Relaxed crystal structures

Y3Se4 (Pm-3m), relaxed in r2SCAN+rVV10:
{"group": "Pm-3m", "cell": {"a": 5.692}, "sites": [["Y", "3c", 0, 0.5, 0.5], ["Se", "1b", 0.5, 0.5, 0.5], ["Se", "3d", 0.5, 0, 0]]}

Y3Se4 (C2/m), relaxed in r2SCAN+rVV10:
{"group": "C2/m", "cell": {"a": 13.394, "b": 4.062, "c": 7.047, "beta": 101.04}, "sites": [["Y", "2a", 0, 0, 0], ["Y", "4i", 0.2457, 0, 0.7428], ["Se", "4i", 0.127, 0, 0.3686], ["Se", "4i", 0.3758, 0, 0.1245]]}

Lu3Se4 (C2/m), relaxed in r2SCAN+rVV10:
{"group": "C2/m", "cell": {"a": 13.047, "b": 3.956, "c": 6.84, "beta": 100.78}, "sites": [["Lu", "2a", 0, 0, 0], ["Lu", "4i", 0.2488, 0, 0.7438], ["Se", "4i", 0.125, 0, 0.3717], ["Se", "4i", 0.3764, 0, 0.1278]]}

Lu3Se4 (R-3m), relaxed in r2SCAN+rVV10:
{"group": "R-3m", "cell": {"a": 3.981, "c": 38.383}, "sites": [["Lu", "3a", 0, 0, 0], ["Lu", "6c", 0, 0, 0.4229], ["Se", "6c", 0, 0, 0.1257], ["Se", "6c", 0, 0, 0.291]]}

Y3Se4 (Cmmm), relaxed in r2SCAN+rVV10:
{"group": "Cmmm", "cell": {"a": 11.302, "b": 8.114, "c": 4.062}, "sites": [["Y", "2b", 0.5, 0, 0], ["Y", "4f", 0.25, 0.25, 0.5], ["Se", "4g", 0.2451, 0, 0], ["Se", "4j", 0, 0.2524, 0.5]]}

In3Se4 (C2/m), relaxed in r2SCAN+rVV10:
{"group": "C2/m", "cell": {"a": 13.196, "b": 3.974, "c": 6.8, "beta": 99.3}, "sites": [["In", "2a", 0, 0, 0], ["In", "4i", 0.2621, 0, 0.7455], ["Se", "4i", 0.1251, 0, 0.3812], ["Se", "4i", 0.3727, 0, 0.1261]]}

In3Se4 (C2/m), relaxed in optB88-vdW:
{"group": "C2/m", "cell": {"a": 13.371, "b": 4.038, "c": 6.866, "beta": 99.03}, "sites": [["In", "2a", 0, 0, 0], ["In", "4i", 0.2647, 0, 0.746], ["Se", "4i", 0.1238, 0, 0.3844], ["Se", "4i", 0.3722, 0, 0.1273]]}

PbBi2Se4 (R-3m), no spin, relaxed in r2SCAN+rVV10:
{"group": "R-3m", "cell": {"a": 4.193, "c": 39.977}, "sites": [["Pb", "3a", 0, 0, 0], ["Bi", "6c", 0, 0, 0.4275], ["Se", "6c", 0, 0, 0.1321], ["Se", "6c", 0, 0, 0.2872]]}

Lu3Se4 (I4/mmm), relaxed in r2SCAN+rVV10:
{"group": "I4/mmm", "cell": {"a": 5.571, "c": 11.018}, "sites": [["Lu", "2b", 0, 0, 0.5], ["Lu", "4d", 0, 0.5, 0.25], ["Se", "4c", 0, 0.5, 0], ["Se", "4e", 0, 0, 0.2455]]}
